Relaxed structures from a DFT study of these cases:
- the reaction In* + 3 F* → In vacancy + InF3(g) at a top In atom (originally bonded to 6 F) on InF3(01-12)
- the reaction In(hfac)2* + F* + Hhfac(g) → In(hfac)3* + HF(g) at a top In atom (originally bonded to 6 F) on InF3(01-12)
- a top In atom (originally bonded to 6 F) carrying 3 hfac (the surface has 3 F fewer) on InF3(01-12)
- the etch reaction InF3(s) + 3 Hhfac(g) → In(hfac)3(g) + 3 HF(g) of bulk InF3 (R-3c)
- the vacancy left by removing a top In atom (originally bonded to 6 F) and 3 F on InF3(01-12)
- the reaction In* + 3 F* + 3 Hhfac(g) → In vacancy + In(hfac)3(g) + 3 HF(g) at a top In atom (originally bonded to 6 F) on InF3(01-12)
- the reaction In(hfac)3* → In vacancy + In(hfac)3(g) at a top In atom (originally bonded to 6 F) on InF3(01-12)
- a top In atom (originally bonded to 6 F) carrying 2 hfac (the surface has 2 F fewer) on InF3(01-12)

They can include metastable forms and reference structures, such as a clean host or a free molecule. Learned potentials proposed many of the starting structures, and made any amorphous part.

A slab (C15F87H3In24O6), relaxed in r2SCAN+rVV10 with the first 24 atoms held:
135
Lattice="11.4597 0 0 5.7299 10.2496 0 0 0 30" pbc="T T F"
F 4.925 1.24 6.003
F 10.655 1.24 6.003
F 7.801 6.435 6
F 13.531 6.436 6
F 10.554 8.828 6.565
F 16.284 8.828 6.565
F 7.689 9.105 6.56
F 13.419 9.105 6.56
F 5.389 3.709 6.727
F 11.118 3.709 6.727
F 2.524 3.971 6.723
F 8.254 3.971 6.723
In 0.406 0.037 7.272
In 6.136 0.037 7.272
F 1.966 1.437 7.312
F 7.696 1.437 7.312
In 3.796 2.465 7.317
In 9.526 2.465 7.317
In 6.662 5.218 7.319
In 12.392 5.218 7.319
F 4.825 6.239 7.313
F 10.555 6.239 7.314
In 9 7.645 7.278
In 14.73 7.645 7.277
F 4.691 0.97 8.473
F 10.525 1.031 8.508
F 7.569 6.706 8.462
F 13.265 6.729 8.459
F 15.381 8.34 9.144
F 6.761 9.449 9.067
F 12.495 9.599 9.119
F 3.688 3.351 9.186
F 9.506 3.361 9.19
F 6.61 4.347 9.203
F 12.353 4.28 9.173
F 9.554 8.358 9.174
F 11.532 6.756 10.538
F 2.919 0.928 10.587
F 8.744 0.901 10.563
F 5.965 1.799 10.626
F 14.55 5.936 10.566
F 5.902 6.872 10.583
F 8.773 5.979 10.693
F 11.732 1.732 10.791
In 12.706 5.128 11.042
In 6.921 10.176 10.97
In 6.944 0.031 11.1
In 4.103 2.593 11.08
In 9.831 2.586 11.107
In 6.923 5.136 11.131
In 9.801 7.689 11.173
In 15.526 7.663 11.159
F 13.656 8.484 11.426
F 5.047 4.368 11.52
F 10.838 9.429 11.53
F 8.037 3.457 11.606
F 10.915 4.262 11.642
F 16.629 9.396 11.621
F 2.324 3.482 11.718
F 8.027 8.667 11.749
F 4.306 1.711 12.913
F 13.045 5.976 12.906
F 10.065 1.742 12.972
F 7.224 5.879 13.034
F 4.501 6.921 13.037
F 7.082 0.553 13.087
F 10.066 7.123 13.142
F 6.252 3.419 13.634
F 14.858 9.143 13.73
F 12.013 3.566 14.155
F 8.988 3.89 14.46
F 3.466 4.01 14.713
In 4.863 2.398 14.816
In 13.186 5.107 14.768
F 11.98 8.44 14.802
In 10.424 2.427 14.906
In 7.178 4.859 14.866
In 13.364 9.956 14.949
F 12.004 1.121 15.01
In 4.523 7.84 14.969
F 6.205 8.932 15.014
F 8.906 9.13 14.965
In 10.12 7.517 15.211
F 3.205 1.362 15.291
F 11.368 5.826 15.384
F 14.318 6.649 15.416
F 8.71 1.374 15.462
F 5.662 6.183 15.465
F 8.49 6.276 15.545
F 5.986 0.82 15.576
F 6.022 3.602 16.101
F 14.742 9.026 16.25
In 7.569 10.241 16.267
O 10.5 2.886 16.923
F 13.131 4.678 17.084
O 7.475 8.199 17.15
O 1.84 2.115 17.3
F 8.442 4.372 17.32
O 10.498 7.658 17.265
O 11.558 0.212 17.611
F 3.781 4.901 17.565
C 2.848 2.702 17.731
O 9.225 10.143 17.728
C 2.697 4.222 17.907
C 9.836 2.567 17.951
C 4.071 2.165 18.146
F 7.487 2.583 18.093
C 7.592 7.468 18.143
C 4.24 0.782 18.205
C 8.558 3.375 18.217
F 5.203 7.491 18.193
F 12.15 10.054 18.153
F 6.2 5.566 18.312
C 10.045 7.161 18.335
H 4.83 2.817 18.552
C 11.142 0.634 18.701
C 6.276 6.858 18.686
C 8.75 7.039 18.801
C 10.148 1.609 18.891
F 12.337 6.977 18.948
C 5.455 0.232 18.985
F 11.127 5.174 18.971
F 13.816 4.545 19.145
C 11.123 6.507 19.219
F 8.524 3.912 19.442
H 8.616 6.494 19.724
F 10.807 9.442 19.74
F 5.992 1.145 19.801
H 9.641 1.646 19.847
F 7.098 9.588 19.773
C 0.248 0.029 20.005
F 6.201 6.887 20.022
F 10.89 6.663 20.527
F 16.542 9.462 20.576
F 12.001 0.994 20.888

A slab (C15F87H3In24O6), relaxed in r2SCAN+rVV10 with the first 24 atoms held:
135
Lattice="11.4597 0 0 5.7299 10.2496 0 0 0 30" pbc="T T F"
F 4.925 1.24 6.003
F 10.655 1.24 6.003
F 7.801 6.435 6
F 13.531 6.436 6
F 10.554 8.828 6.565
F 16.284 8.828 6.565
F 7.689 9.105 6.56
F 13.419 9.105 6.56
F 5.389 3.709 6.727
F 11.118 3.709 6.727
F 2.524 3.971 6.723
F 8.254 3.971 6.723
In 0.406 0.037 7.272
In 6.136 0.037 7.272
F 1.966 1.437 7.312
F 7.696 1.437 7.312
In 3.796 2.465 7.317
In 9.526 2.465 7.317
In 6.662 5.218 7.319
In 12.392 5.218 7.319
F 4.825 6.239 7.313
F 10.555 6.239 7.314
In 9 7.645 7.278
In 14.73 7.645 7.277
F 7.525 6.75 8.446
F 4.697 0.962 8.469
F 10.543 1.036 8.512
F 13.288 6.713 8.457
F 9.544 8.442 9.125
F 6.763 9.452 9.068
F 12.487 9.583 9.126
F 3.68 3.299 9.218
F 9.474 3.32 9.204
F 6.597 4.345 9.194
F 12.361 4.286 9.171
F 15.343 8.326 9.178
F 11.545 6.797 10.411
F 8.722 0.903 10.55
F 8.741 5.977 10.565
F 14.508 5.967 10.635
F 5.856 6.878 10.631
F 2.927 0.917 10.676
F 5.884 1.796 10.688
F 11.699 1.708 10.876
In 12.646 5.159 11.049
In 6.919 10.16 10.972
In 6.911 0.044 11.088
In 9.8 2.57 11.148
In 6.915 5.137 11.11
In 9.79 7.678 11.056
In 4.046 2.626 11.174
In 15.5 7.677 11.219
F 10.823 4.312 11.53
F 5.028 4.398 11.518
F 8.008 3.463 11.615
F 13.683 8.575 11.594
F 10.849 9.379 11.563
F 2.236 3.488 11.701
F 8.025 8.62 11.698
F 16.628 9.405 11.651
F 12.939 5.993 12.922
F 10.141 6.848 12.894
F 7.19 0.705 13.02
F 7.229 6.001 12.951
F 4.222 1.796 13.059
F 9.967 1.848 13.083
F 4.259 7.167 13.214
F 6.297 3.573 13.649
F 11.824 3.626 13.941
F 15.178 9.534 14.099
F 3.514 4.178 14.263
F 9.011 4.137 14.529
F 12.155 8.512 14.529
F 9.415 9.351 14.537
In 13.125 5.015 14.743
In 7.195 5.087 14.835
In 10.253 7.614 14.817
In 4.848 2.656 14.866
In 13.328 10.188 14.911
In 10.347 2.62 15.002
F 5.61 6.326 15.326
F 8.436 6.689 15.341
In 15.681 7.887 15.272
F 11.34 5.976 15.392
F 5.938 1.002 15.481
F 11.928 1.434 15.578
F 8.679 1.565 15.624
F 14.17 6.543 15.575
F 6.115 3.809 16.111
F 3.438 2.179 16.231
F 13.014 3.888 16.43
F 14.208 9.035 16.379
O 5.598 8.648 16.686
O 7.991 10.131 16.932
O 10.531 3.162 17.075
F 8.381 4.815 17.171
F 10.268 7.883 17.159
In 1.59 1.942 17.331
C 6.144 7.987 17.622
C 8.286 9.159 17.634
F 10.542 9.981 17.63
F 4.096 6.793 17.798
C 9.791 8.956 17.95
F 5.918 5.645 18.041
C 9.811 3.185 18.117
C 7.42 8.17 18.123
C 9.008 4.472 18.322
C 5.353 6.835 18.277
O 11.552 0.815 18.442
F 5.987 2.153 18.585
F 9.832 5.478 18.628
F 12.63 6.258 18.643
O 3.13 1.608 18.864
O 12.595 3.459 18.908
H 7.785 7.469 18.863
C 10.543 1.082 19.127
C 9.728 2.221 19.101
F 10.019 8.587 19.2
F 8.085 4.384 19.275
C 3.797 2.553 19.366
C 13.492 4.195 19.387
F 15.224 9.257 19.409
C 3.366 3.852 19.615
F 5.288 6.98 19.604
C 5.25 2.183 19.71
C 13.008 5.609 19.754
H 8.997 2.344 19.883
H 4.043 4.571 20.046
C 15.874 10.207 20.103
F 5.313 0.975 20.276
F 13.952 6.341 20.358
F 5.823 3.063 20.544
F 11.95 5.539 20.574
F 5.492 9.657 20.664
F 9.333 0.38 21.08

A slab (C15F87H3In24O6), relaxed in r2SCAN+rVV10 with the first 24 atoms held:
135
Lattice="11.4597 0 0 5.7299 10.2496 0 0 0 30" pbc="T T F"
F 4.925 1.24 6.003
F 10.655 1.24 6.003
F 7.801 6.435 6
F 13.531 6.436 6
F 10.554 8.828 6.565
F 16.284 8.828 6.565
F 7.689 9.105 6.56
F 13.419 9.105 6.56
F 5.389 3.709 6.727
F 11.118 3.709 6.727
F 2.524 3.971 6.723
F 8.254 3.971 6.723
In 0.406 0.037 7.272
In 6.136 0.037 7.272
F 1.966 1.437 7.312
F 7.696 1.437 7.312
In 3.796 2.465 7.317
In 9.526 2.465 7.317
In 6.662 5.218 7.319
In 12.392 5.218 7.319
F 4.825 6.239 7.313
F 10.555 6.239 7.314
In 9 7.645 7.278
In 14.73 7.645 7.277
F 7.517 6.759 8.442
F 13.244 6.759 8.441
F 4.7 0.966 8.477
F 10.534 1.03 8.507
F 9.575 8.406 9.136
F 6.787 9.502 9.087
F 12.498 9.569 9.11
F 3.674 3.307 9.202
F 9.473 3.321 9.206
F 6.649 4.347 9.195
F 12.365 4.339 9.203
F 15.356 8.343 9.156
F 8.721 0.93 10.512
F 5.941 1.829 10.646
F 8.762 6.028 10.578
F 14.467 5.982 10.599
F 11.587 6.84 10.611
F 5.889 6.904 10.603
F 2.929 0.93 10.712
F 11.722 1.77 10.827
In 6.893 10.204 11.007
In 6.93 0.049 11.053
In 4.095 2.61 11.131
In 12.655 5.13 11.128
In 6.935 5.174 11.104
In 9.792 7.725 11.109
In 9.804 2.581 11.154
In 15.501 7.672 11.168
F 5.033 4.419 11.408
F 10.772 4.366 11.494
F 10.815 9.485 11.5
F 13.678 8.569 11.554
F 16.589 9.415 11.6
F 2.328 3.491 11.724
F 8.032 3.508 11.667
F 8.017 8.678 11.726
F 7.206 0.807 12.963
F 10.033 1.699 13.005
F 13.019 5.881 13.033
F 7.397 5.997 12.954
F 4.393 6.84 13.029
F 4.334 1.813 13.059
F 9.977 7.131 13.069
F 6.181 3.749 13.542
F 11.888 3.526 13.676
F 15.028 9.187 13.822
F 11.801 8.786 14.141
F 9.165 3.783 14.593
F 0.784 0.959 14.718
F 6.19 8.606 14.713
In 13.33 10.039 14.733
In 5.026 2.646 14.837
F 3.188 3.538 14.841
In 7.446 4.961 14.755
In 10.653 2.315 14.941
In 12.932 4.868 14.864
F 8.774 9.393 14.922
In 4.373 7.61 15.005
In 10.158 7.835 15.02
F 5.919 0.925 15.444
F 8.843 1.267 15.446
F 5.739 6.009 15.355
F 8.887 6.239 15.429
F 14.46 6.104 15.475
F 11.588 6.341 15.477
F 6.585 3.503 15.984
F 14.038 8.61 16.023
F 11.86 3.617 16.159
In 7.062 9.789 16.221
O 10.76 8.864 16.797
O 10.988 1.047 16.893
O 2.619 1.244 16.875
O 7.969 7.894 16.991
O 5.053 8.533 16.954
F 4.502 3.064 17.205
F 9.44 3.167 17.37
F 2.664 4.201 17.501
C 10.152 0.945 17.84
F 7.179 5.485 17.864
C 15.767 8.772 17.947
C 2.599 1.87 17.971
C 3.389 3.188 17.983
C 10.575 8.702 18.028
F 4.146 6.42 18.114
C 8.472 7.455 18.052
F 12.518 10.059 18.248
C 9.576 2.276 18.363
F 13.784 7.525 18.485
O 6.954 9.67 18.488
C 15.476 10.027 18.471
C 15.115 7.546 18.629
C 9.652 7.877 18.666
C 7.654 6.359 18.763
C 11.455 9.608 18.907
F 8.391 2.128 18.953
C 2.021 1.531 19.184
F 3.818 3.534 19.191
F 4.99 0.435 19.272
F 10.427 2.797 19.265
H 14.815 10.092 19.321
C 1.456 0.275 19.369
F 6.61 6.886 19.418
F 8.387 5.673 19.651
H 9.828 7.608 19.698
F 15.372 7.564 19.944
H 2.148 2.186 20.03
F 11.865 9.005 20.028
C 6.91 10.056 20.81
F 5.754 9.398 20.9
F 7.893 9.217 21.189
F 1.15 0.823 21.68

A slab (C15F87H3In24O6), relaxed in r2SCAN+rVV10 with the first 24 atoms held:
135
Lattice="11.4597 0 0 5.7299 10.2496 0 0 0 30" pbc="T T F"
F 4.925 1.24 6.003
F 10.655 1.24 6.003
F 7.801 6.435 6
F 13.531 6.436 6
F 10.554 8.828 6.565
F 16.284 8.828 6.565
F 7.689 9.105 6.56
F 13.419 9.105 6.56
F 5.389 3.709 6.727
F 11.118 3.709 6.727
F 2.524 3.971 6.723
F 8.254 3.971 6.723
In 0.406 0.037 7.272
In 6.136 0.037 7.272
F 1.966 1.437 7.312
F 7.696 1.437 7.312
In 3.796 2.465 7.317
In 9.526 2.465 7.317
In 6.662 5.218 7.319
In 12.392 5.218 7.319
F 4.825 6.239 7.313
F 10.555 6.239 7.314
In 9 7.645 7.278
In 14.73 7.645 7.277
F 7.535 6.74 8.449
F 13.251 6.751 8.448
F 4.687 0.945 8.467
F 10.529 1.024 8.505
F 15.386 8.346 9.138
F 9.554 8.423 9.139
F 6.789 9.493 9.085
F 12.494 9.588 9.114
F 9.449 3.303 9.21
F 6.632 4.332 9.192
F 12.384 4.293 9.169
F 3.692 3.236 9.252
F 8.745 0.902 10.543
F 14.512 5.922 10.547
F 11.544 6.811 10.52
F 8.756 6.024 10.604
F 5.883 6.866 10.582
F 5.911 1.794 10.704
F 2.938 0.898 10.803
F 11.726 1.744 10.808
In 6.889 10.179 11.006
In 6.942 0.033 11.074
In 6.938 5.144 11.096
In 12.662 5.14 11.059
In 15.494 7.643 11.135
In 9.791 7.726 11.099
In 4.082 2.592 11.236
In 9.817 2.568 11.156
F 10.777 4.367 11.416
F 13.631 8.481 11.396
F 5.065 4.374 11.505
F 16.6 9.366 11.625
F 10.839 9.453 11.553
F 2.295 3.501 11.723
F 8.04 3.481 11.68
F 8 8.642 11.733
F 12.997 6.005 12.922
F 7.26 0.76 12.981
F 10.12 1.695 13.012
F 7.364 5.914 12.971
F 4.404 6.772 12.978
F 10.017 7.191 13.074
F 4.276 1.805 13.185
F 11.833 3.644 13.595
F 6.212 3.582 13.67
F 14.82 9.03 13.656
F 11.918 8.75 14.355
F 3.306 3.924 14.525
F 0.997 1.053 14.671
F 9.18 3.764 14.651
In 12.954 4.974 14.73
F 5.978 8.785 14.737
In 7.415 4.89 14.781
In 13.424 10.101 14.803
In 10.785 2.375 14.916
In 4.312 7.603 14.905
F 8.776 9.415 14.934
In 4.91 2.66 15.01
In 10.159 7.831 15.04
F 5.757 6.135 15.301
F 11.47 6.241 15.447
F 8.793 6.28 15.361
F 6.072 0.991 15.489
F 9.083 1.234 15.464
F 14.255 6.364 15.51
F 6.469 3.615 16.149
F 12.162 3.606 16.068
F 14.504 8.866 16.123
In 7.08 9.814 16.157
O 3.648 2.14 16.694
O 11.339 1.22 16.866
O 10.727 8.697 16.888
F 4.3 4.733 16.962
O 7.903 7.879 16.977
F 9.77 3.334 17.235
O 5.457 8.797 17.402
C 3.328 2.72 17.768
C 10.719 1.318 17.975
C 3.576 4.227 17.951
F 13.852 4.863 17.976
C 8.351 7.319 17.995
O 8.003 10.232 18.028
F 8.061 5.001 18.137
F 6.262 6.182 18.119
C 10.615 8.261 18.068
C 10.254 2.732 18.34
F 12.77 9.221 18.321
C 16.315 9.206 18.417
F 15.086 7.194 18.541
C 7.509 6.159 18.562
C 9.577 7.54 18.634
C 10.411 0.286 18.828
F 11.271 3.468 18.801
C 2.742 2.139 18.889
C 2.355 0.814 18.961
C 11.82 8.556 18.977
F 4.202 4.473 19.108
F 9.294 2.729 19.263
C 15.664 8.122 19.301
F 12.338 7.409 19.443
H 9.737 7.096 19.607
H 9.879 0.493 19.742
H 2.641 2.751 19.774
F 7.503 6.132 19.901
F 11.45 9.297 20.037
F 5.133 7.535 20.068
F 14.745 8.634 20.13
F 7.228 9.303 20.322
C 2.052 0.265 20.374
F 1.218 1.082 21.041
F 3.186 0.174 21.082

A slab (C15F87H3In24O6), relaxed in r2SCAN+rVV10 with the first 24 atoms held:
135
Lattice="11.4597 0 0 5.7299 10.2496 0 0 0 30" pbc="T T F"
F 4.925 1.24 6.003
F 10.655 1.24 6.003
F 7.801 6.435 6
F 13.531 6.436 6
F 10.554 8.828 6.565
F 16.284 8.828 6.565
F 7.689 9.105 6.56
F 13.419 9.105 6.56
F 5.389 3.709 6.727
F 11.118 3.709 6.727
F 2.524 3.971 6.723
F 8.254 3.971 6.723
In 0.406 0.037 7.272
In 6.136 0.037 7.272
F 1.966 1.437 7.312
F 7.696 1.437 7.312
In 3.796 2.465 7.317
In 9.526 2.465 7.317
In 6.662 5.218 7.319
In 12.392 5.218 7.319
F 4.825 6.239 7.313
F 10.555 6.239 7.314
In 9 7.645 7.278
In 14.73 7.645 7.277
F 7.533 6.762 8.445
F 4.726 1.003 8.484
F 10.457 1.004 8.481
F 13.325 6.686 8.482
F 9.495 3.44 9.144
F 9.625 8.363 9.127
F 15.409 8.379 9.088
F 6.785 9.58 9.127
F 12.466 9.56 9.118
F 3.709 3.344 9.209
F 12.348 4.267 9.171
F 6.626 4.421 9.266
F 8.63 0.955 10.392
F 11.587 6.701 10.531
F 3.025 0.857 10.645
F 11.722 1.751 10.61
F 14.557 5.848 10.641
F 8.771 5.924 10.641
F 5.905 6.774 10.644
F 5.974 1.775 10.696
In 9.827 2.547 10.978
In 15.544 7.631 11.02
In 6.949 0.009 11.104
In 4.107 2.558 11.101
In 12.694 5.037 11.071
In 9.819 7.646 11.078
In 6.951 10.231 11.112
In 6.981 5.115 11.286
F 13.734 8.531 11.414
F 10.873 9.359 11.502
F 16.591 9.36 11.524
F 2.289 3.344 11.714
F 8.096 3.429 11.704
F 10.917 4.145 11.682
F 5.175 4.217 11.704
F 8.046 8.563 11.659
F 9.929 1.432 12.711
F 10.098 6.705 12.903
F 4.424 1.84 13.047
F 12.944 5.568 13.037
F 4.126 7.165 13.014
F 1.199 0.706 13.097
F 7.059 0.397 13.177
F 7.062 5.954 13.204
F 3.792 4.561 13.939
F 13.108 8.024 14.005
F 10.334 9.051 14.115
F 6.71 3.659 14.254
In 11.11 1.206 14.363
F 11.727 3.251 14.433
F 16.264 9.512 14.621
In 4.846 2.924 14.756
In 13.349 4.563 14.809
In 10.073 7.103 14.919
In 15.035 7.827 14.881
In 12.166 9.651 14.92
F 9.116 5.062 15.002
F 9.459 2.254 15.175
F 11.546 5.685 15.212
In 6.94 5.513 15.345
F 8.112 7.362 15.328
F 2.834 2.721 15.362
F 5.343 6.925 15.396
F 5.655 1.181 15.615
F 7.559 10.219 15.665
F 14.143 6.206 15.84
F 13.974 9.347 15.953
F 5.306 4.318 16.22
F 11.289 8.216 16.256
In 10.185 3.77 16.377
O 11.479 1.61 16.455
O 7.994 3.827 16.923
O 12.441 4.11 16.939
C 1.758 0.075 17.002
C 0.732 1.148 17.392
O 10.093 5.731 17.399
O 6.922 6.308 17.413
F 2.975 0.37 17.464
F 7.112 9.146 17.495
F 8.19 1.311 17.674
F 3.269 3.315 17.969
C 7.441 3.546 18.035
C 12.812 4.73 17.991
F 3.595 5.427 18.344
C 10.856 6.171 18.295
F 6.181 1.594 18.43
F 9.346 7.993 18.427
C 7.439 2.07 18.472
O 10.253 3.06 18.451
C 2.76 4.401 18.539
C 6.616 5.773 18.494
C 12.056 1.507 18.721
C 12.1 5.678 18.697
C 6.779 4.429 18.862
F 5.161 7.593 18.96
C 11.057 2.392 19.145
C 10.322 7.382 19.082
F 11.289 8.267 19.345
H 1.237 1.046 19.459
C 6.026 6.753 19.532
H 12.572 6.133 19.557
F 7.877 1.919 19.733
H 6.37 4.077 19.797
F 2.691 4.181 19.864
F 7.013 7.487 20.073
F 9.838 6.939 20.258
F 5.396 6.121 20.533
C 10.888 2.553 20.672
F 10.133 3.607 20.966
F 10.316 1.457 21.188
F 12.081 2.709 21.267

A slab (C15F87H3In24O6), relaxed in r2SCAN+rVV10 with the first 24 atoms held:
135
Lattice="11.4597 0 0 5.7299 10.2496 0 0 0 30" pbc="T T F"
F 4.925 1.24 6.003
F 10.655 1.24 6.003
F 7.801 6.435 6
F 13.531 6.436 6
F 10.554 8.828 6.565
F 16.284 8.828 6.565
F 7.689 9.105 6.56
F 13.419 9.105 6.56
F 5.389 3.709 6.727
F 11.118 3.709 6.727
F 2.524 3.971 6.723
F 8.254 3.971 6.723
In 0.406 0.037 7.272
In 6.136 0.037 7.272
F 1.966 1.437 7.312
F 7.696 1.437 7.312
In 3.796 2.465 7.317
In 9.526 2.465 7.317
In 6.662 5.218 7.319
In 12.392 5.218 7.319
F 4.825 6.239 7.313
F 10.555 6.239 7.314
In 9 7.645 7.278
In 14.73 7.645 7.277
F 7.538 6.758 8.447
F 4.725 1.002 8.483
F 10.46 1.005 8.483
F 13.324 6.687 8.482
F 9.496 3.436 9.147
F 9.628 8.366 9.126
F 15.405 8.381 9.087
F 6.791 9.575 9.121
F 12.46 9.559 9.119
F 3.706 3.34 9.212
F 12.348 4.273 9.175
F 6.628 4.417 9.264
F 8.62 0.965 10.386
F 11.587 6.706 10.53
F 11.723 1.755 10.618
F 14.553 5.848 10.644
F 8.772 5.922 10.647
F 5.894 6.768 10.63
F 3.025 0.857 10.65
F 5.964 1.777 10.699
In 9.824 2.546 10.985
In 15.538 7.63 11.02
In 6.944 0.013 11.1
In 4.099 2.561 11.108
In 12.688 5.04 11.079
In 9.819 7.647 11.074
In 6.948 10.225 11.104
In 6.978 5.117 11.28
F 13.732 8.538 11.41
F 10.874 9.355 11.517
F 16.584 9.36 11.504
F 8.04 8.551 11.644
F 2.288 3.354 11.725
F 8.094 3.435 11.71
F 5.173 4.22 11.702
F 10.906 4.155 11.68
F 9.929 1.408 12.704
F 10.101 6.718 12.907
F 12.955 5.607 13.035
F 4.128 7.197 13.024
F 1.204 0.65 13.093
F 4.417 1.857 13.062
F 7.039 0.419 13.172
F 7.026 5.986 13.19
F 3.807 4.582 13.94
F 13.087 8.054 13.981
F 10.288 9.066 14.139
F 11.884 3.192 14.282
F 6.711 3.693 14.256
In 11.134 1.233 14.352
F 16.232 9.561 14.653
In 4.86 2.945 14.766
In 13.36 4.571 14.795
In 10.041 7.101 14.922
In 15.004 7.87 14.875
In 12.131 9.664 14.903
F 9.04 5.114 15.03
F 9.522 2.397 15.1
F 11.461 5.58 15.175
In 6.898 5.571 15.328
F 8.078 7.42 15.306
F 2.873 2.761 15.42
F 5.302 6.972 15.431
F 5.657 1.197 15.626
F 1.779 0.027 15.652
F 14.087 6.246 15.814
F 13.931 9.374 15.951
F 5.311 4.355 16.223
F 11.309 8.172 16.226
In 10.167 3.837 16.413
O 11.446 1.677 16.457
C 1.717 0.126 16.991
O 8.005 3.815 16.952
O 12.436 4.147 16.953
F 2.937 0.416 17.445
C 0.698 1.203 17.391
O 10.085 5.803 17.399
O 6.939 6.309 17.413
F 7.072 9.195 17.48
F 8.238 1.319 17.731
F 3.258 3.357 18.015
C 12.808 4.786 17.991
C 7.448 3.543 18.061
F 3.599 5.479 18.305
C 10.863 6.251 18.282
F 9.357 8.078 18.399
F 6.215 1.571 18.461
C 7.463 2.07 18.514
O 10.258 3.136 18.493
C 2.757 4.467 18.544
C 6.624 5.776 18.494
C 12.036 1.55 18.725
C 12.103 5.752 18.682
C 6.775 4.434 18.872
C 10.348 7.483 19.048
F 5.19 7.617 18.954
C 11.057 2.446 19.17
F 11.321 8.373 19.266
H 1.218 1.072 19.451
H 12.583 6.22 19.531
C 6.042 6.764 19.529
F 7.89 1.939 19.781
H 6.361 4.093 19.809
F 2.694 4.3 19.877
F 7.038 7.486 20.072
F 9.89 7.073 20.247
F 5.4 6.143 20.528
C 10.911 2.594 20.701
F 10.154 3.639 21.016
F 10.357 1.489 21.218
F 12.115 2.753 21.275

A slab (C15F87H3In24O6), relaxed in r2SCAN+rVV10 with the first 24 atoms held:
135
Lattice="11.4597 0 0 5.7299 10.2496 0 0 0 30" pbc="T T F"
F 4.925 1.24 6.003
F 10.655 1.24 6.003
F 7.801 6.435 6
F 13.531 6.436 6
F 10.554 8.828 6.565
F 16.284 8.828 6.565
F 7.689 9.105 6.56
F 13.419 9.105 6.56
F 5.389 3.709 6.727
F 11.118 3.709 6.727
F 2.524 3.971 6.723
F 8.254 3.971 6.723
In 0.406 0.037 7.272
In 6.136 0.037 7.272
F 1.966 1.437 7.312
F 7.696 1.437 7.312
In 3.796 2.465 7.317
In 9.526 2.465 7.317
In 6.662 5.218 7.319
In 12.392 5.218 7.319
F 4.825 6.239 7.313
F 10.555 6.239 7.314
In 9 7.645 7.278
In 14.73 7.645 7.277
F 7.542 6.753 8.449
F 4.723 1 8.483
F 10.464 1.006 8.484
F 13.326 6.685 8.482
F 9.63 8.366 9.126
F 15.397 8.38 9.088
F 6.797 9.572 9.115
F 12.454 9.555 9.118
F 3.71 3.343 9.209
F 9.493 3.428 9.152
F 12.343 4.286 9.182
F 6.625 4.41 9.259
F 8.614 0.972 10.389
F 11.585 6.717 10.538
F 11.721 1.762 10.632
F 8.772 5.92 10.645
F 5.877 6.766 10.612
F 3.025 0.858 10.66
F 5.956 1.781 10.698
F 14.546 5.856 10.664
In 9.819 2.548 10.999
In 15.531 7.636 11.027
In 6.936 0.017 11.093
In 4.095 2.568 11.109
In 12.678 5.049 11.094
In 9.814 7.648 11.077
In 6.943 10.223 11.095
In 6.971 5.123 11.265
F 13.724 8.544 11.407
F 10.874 9.352 11.534
F 16.567 9.374 11.476
F 8.028 8.54 11.625
F 2.29 3.37 11.713
F 8.087 3.445 11.714
F 5.172 4.226 11.704
F 10.891 4.169 11.683
F 9.925 1.407 12.718
F 10.079 6.713 12.916
F 12.957 5.648 13.042
F 1.19 0.576 13.093
F 4.399 1.893 13.078
F 4.147 7.27 13.052
F 7.01 0.453 13.159
F 6.988 6.044 13.157
F 3.819 4.635 13.955
F 13.078 8.106 13.951
F 12.115 3.122 14.108
F 10.232 9.071 14.146
F 6.704 3.758 14.242
In 11.171 1.294 14.349
F 16.196 9.656 14.732
In 4.871 2.99 14.77
In 13.366 4.608 14.803
In 9.991 7.094 14.929
In 14.971 7.954 14.884
In 12.076 9.685 14.87
F 9.662 2.62 15.016
F 11.371 5.472 15.136
F 8.94 5.187 15.151
F 8.024 7.509 15.246
In 6.831 5.669 15.281
F 2.92 2.837 15.499
F 5.254 7.06 15.501
F 1.758 0.134 15.615
F 5.634 1.221 15.608
F 14.042 6.315 15.802
F 13.86 9.433 15.952
F 5.336 4.411 16.225
F 11.316 8.135 16.177
O 11.431 1.764 16.488
In 10.168 3.908 16.525
C 1.724 0.215 16.959
O 8.074 3.664 17.049
O 12.468 4.224 16.98
F 2.956 0.486 17.389
C 0.723 1.295 17.394
O 10.115 5.897 17.432
O 7.04 6.244 17.396
F 7.079 9.28 17.436
C 12.861 4.903 17.984
F 8.388 1.256 18.066
F 3.297 3.452 18.052
C 7.489 3.46 18.153
C 10.93 6.393 18.258
F 6.252 1.463 18.358
F 3.65 5.569 18.358
F 9.409 8.208 18.359
C 6.708 5.74 18.488
O 10.367 3.249 18.619
C 2.792 4.565 18.567
C 12.185 5.919 18.632
C 12.137 1.641 18.734
C 7.449 2.003 18.653
C 6.823 4.408 18.91
F 5.33 7.634 18.909
C 10.438 7.655 18.987
F 11.41 8.565 19.111
C 11.215 2.561 19.241
H 1.364 1.16 19.414
H 12.686 6.419 19.449
C 6.156 6.768 19.501
H 6.395 4.119 19.858
F 2.684 4.391 19.9
F 7.612 1.918 19.98
F 7.176 7.47 20.025
F 10.045 7.304 20.226
F 5.497 6.192 20.517
C 11.186 2.791 20.768
F 11.212 4.102 21.035
F 10.06 2.285 21.279
F 12.222 2.218 21.389
